Relaxed surfaces of TaCNbSn (P63/mmc)

Miller indices refer to the conventional cell with roughly a = 3.2 Å, c = 29.8 Å. A slab's termination, or an adsorbate's site, needn't be the most stable one. Unless it was free, the lattice is the bulk crystal's, which may come from another functional.

A (0001) slab (4 C, 4 Nb, 4 Sn and 4 Ta atoms), relaxed in RPBE:
16
Lattice="3.2073 0 0 -1.6037 2.7776 0 0 0 42.0241" pbc="T T F"
Sn 1.604 0.926 7.235
Nb 0 1.852 9.783
C 0 0 11.009
Ta 1.604 0.926 12.217
Ta 0 1.852 14.697
C 0 0 15.886
Nb 1.604 0.926 17.121
Sn 0 1.852 19.502
Sn 0 1.852 22.522
Nb 1.604 0.926 24.903
C 0 0 26.138
Ta 0 1.852 27.327
Ta 1.604 0.926 29.807
C 0 0 31.015
Nb 0 1.852 32.241
Sn 1.604 0.926 34.789

A (0001) slab with CO added as an adsorbate (17 C, 16 Nb, 1 O, 16 Sn and 16 Ta atoms), relaxed in RPBE with the first 32 atoms held:
66
Lattice="6.4147 0 0 -3.2073 5.5553 0 0 0 42.0241" pbc="T T F"
Sn 1.604 0.926 5.985
Sn 4.811 0.926 5.985
Sn 0 3.704 5.985
Sn 3.207 3.704 5.985
Nb 0 1.852 8.533
Nb 3.207 1.852 8.533
Nb -1.604 4.629 8.533
Nb 1.604 4.629 8.533
C 0 0 9.759
C 3.207 0 9.759
C -1.604 2.778 9.759
C 1.604 2.778 9.759
Ta 1.604 0.926 10.967
Ta 4.811 0.926 10.967
Ta 0 3.704 10.967
Ta 3.207 3.704 10.967
Ta 0 1.852 13.447
Ta 3.207 1.852 13.447
Ta -1.604 4.629 13.447
Ta 1.604 4.629 13.447
C 0 0 14.636
C 3.207 0 14.636
C -1.604 2.778 14.636
C 1.604 2.778 14.636
Nb 1.604 0.926 15.871
Nb 4.811 0.926 15.871
Nb 0 3.704 15.871
Nb 3.207 3.704 15.871
Sn 0 1.852 18.252
Sn 3.207 1.852 18.252
Sn -1.604 4.629 18.252
Sn 1.604 4.629 18.252
Sn 0 1.852 21.285
Sn 3.207 1.852 21.285
Sn -1.604 4.63 21.285
Sn 1.604 4.63 21.285
Nb 1.604 0.927 23.692
Nb 4.811 0.927 23.692
Nb 0 3.704 23.692
Nb 3.208 3.704 23.692
C 0 0.001 24.922
C 3.208 0.001 24.922
C -1.604 2.778 24.922
C 1.604 2.778 24.922
Ta 0 1.853 26.107
Ta 3.207 1.852 26.107
Ta -1.603 4.63 26.107
Ta 1.604 4.63 26.107
Ta 1.604 0.927 28.588
Ta 4.811 0.927 28.587
Ta 0 3.704 28.588
Ta 3.207 3.704 28.587
C 0 0.001 29.795
C 3.207 0.001 29.796
C -1.603 2.779 29.795
C 1.604 2.778 29.796
Nb 0 1.852 31.015
Nb 3.208 1.853 31.016
Nb -1.604 4.63 31.015
Nb 1.605 4.631 31.015
Sn 1.604 0.926 33.558
Sn 4.811 0.927 33.566
Sn 0 3.704 33.553
Sn 3.208 3.704 33.566
C 0.22 1.263 38.318
O 0.206 2.403 38.321
